Relaxed crystal structures

InGa2Te3 (C2/m), relaxed in r2SCAN+rVV10:
{"group": "C2/m", "cell": {"a": 17.886, "b": 4.154, "c": 10.704, "beta": 102.01}, "sites": [["Ga", "4i", 0.64, 0, 0.9229], ["Ga", "4i", 0.7415, 0, 0.803], ["In", "4i", 0.0679, 0, 0.5898], ["Te", "4i", 0.0462, 0, 0.847], ["Te", "4i", 0.6701, 0, 0.5591], ["Te", "4i", 0.3382, 0, 0.8245]]}

RbInTeSe (Ima2), relaxed in r2SCAN+rVV10:
{"group": "Ima2", "cell": {"a": 7.173, "b": 8.609, "c": 8.576}, "sites": [["Rb", "4a", 0, 0, 0.02], ["In", "4a", 0, 0, 0.5068], ["Te", "4b", 0.25, 0.1744, 0.6892], ["Se", "4b", 0.25, 0.8394, 0.3495]]}

RbInTeSe (Fmmm), relaxed in r2SCAN+rVV10:
{"group": "Fmmm", "cell": {"a": 11.909, "b": 12.337, "c": 7.215}, "sites": [["Rb", "8f", 0.25, 0.25, 0.25], ["In", "8i", 0, 0, 0.2611], ["Te", "8g", 0.176, 0, 0], ["Se", "8h", 0, 0.6612, 0]]}

CsRbIn2Te4 (P4/nbm), relaxed in r2SCAN+rVV10:
{"group": "P4/nbm", "origin": 1, "cell": {"a": 8.972, "c": 7.44}, "sites": [["Cs", "2a", 0, 0, 0], ["Rb", "2b", 0, 0, 0.5], ["In", "2c", 0, 0.5, 0], ["In", "2d", 0, 0.5, 0.5], ["Te", "8m", 0.1681, 0.6681, 0.2526]]}
